Relaxed crystal structures

AgIO4 (I41/a), relaxed in r2SCAN:
{"group": "I4_1/a", "origin": 2, "cell": {"a": 5.359, "c": 11.878}, "sites": [["Ag", "4a", 0, 0.25, 0.125], ["I", "4b", 0, 0.25, 0.625], ["O", "16f", 0.1498, 0.0125, 0.7071]]}

TlMnO4 (Pnma), relaxed in r2SCAN:
{"group": "Pnma", "cell": {"a": 9.138, "b": 5.572, "c": 7.363}, "sites": [["Tl", "4c", 0.1816, 0.25, 0.1566], ["Mn", "4c", 0.0617, 0.25, 0.6968], ["O", "4c", 0.8985, 0.25, 0.62], ["O", "4c", 0.1789, 0.25, 0.5361], ["O", "8d", 0.0862, 0.0157, 0.8205]]}

CsIrO4 (I41/amd), relaxed in r2SCAN:
{"group": "I4_1/amd", "origin": 2, "cell": {"a": 5.965, "c": 13.977}, "sites": [["Cs", "4a", 0, 0.75, 0.125], ["Ir", "4b", 0, 0.25, 0.375], ["O", "16h", 0, 0.0218, 0.6724]]}

CsIrO4 (C2/c), relaxed in r2SCAN:
{"group": "C2/c", "cell": {"a": 7.919, "b": 11.958, "c": 6.219, "beta": 120.73}, "sites": [["Cs", "4e", 0, 0.342, 0.25], ["Ir", "4e", 0, -0.0012, 0.25], ["O", "8f", -0.0032, 0.1052, 0.0258], ["O", "8f", 0.25, 0.9656, 0.4151]]}

CsIrO4 (C2/c), relaxed in r2SCAN:
{"group": "C2/c", "cell": {"a": 6.839, "b": 11.679, "c": 6.22, "beta": 105.36}, "sites": [["Cs", "4e", 0, 0.3284, 0.25], ["Ir", "4e", 0, 0.0007, 0.25], ["O", "8f", -0.0025, 0.1077, 0.9716], ["O", "8f", 0.2572, 0.0368, 0.324]]}

TlPO4 (I-4), relaxed in r2SCAN:
{"group": "I-4", "cell": {"a": 5.604, "c": 6.226}, "sites": [["P", "2a", 0, 0, 0], ["Tl", "2c", 0, 0.5, 0.25], ["O", "8g", 0.1531, 0.1743, 0.1342]]}

PdSO4 (Im-3m), relaxed in r2SCAN:
{"group": "Im-3m", "cell": {"a": 11.389}, "sites": [["Pd", "12e", 0.3835, 0, 0], ["S", "12d", 0.25, 0, 0.5], ["O", "48j", 0, 0.1779, 0.391]]}

CsIrO4 (Pnma), relaxed in r2SCAN:
{"group": "Pnma", "cell": {"a": 6.22, "b": 6.684, "c": 11.615}, "sites": [["Cs", "4c", 0.1877, 0.25, 0.5801], ["Ir", "4c", 0.1654, 0.25, 0.2506], ["O", "4c", 0.4428, 0.25, 0.3576], ["O", "4c", 0.8877, 0.25, 0.3589], ["O", "8d", 0.165, 0.5037, 0.287]]}

CsIrO4 (Pbcm), relaxed in r2SCAN:
{"group": "Pbcm", "cell": {"a": 6.819, "b": 7.319, "c": 7.392}, "sites": [["Cs", "4d", 0.4536, 0.2159, 0.25], ["Ir", "4a", 0, 0, 0], ["O", "4c", 0.1053, 0.25, 0], ["O", "4d", 0.9084, 0.0271, 0.25], ["O", "8e", 0.2366, 0.9213, 0.0693]]}
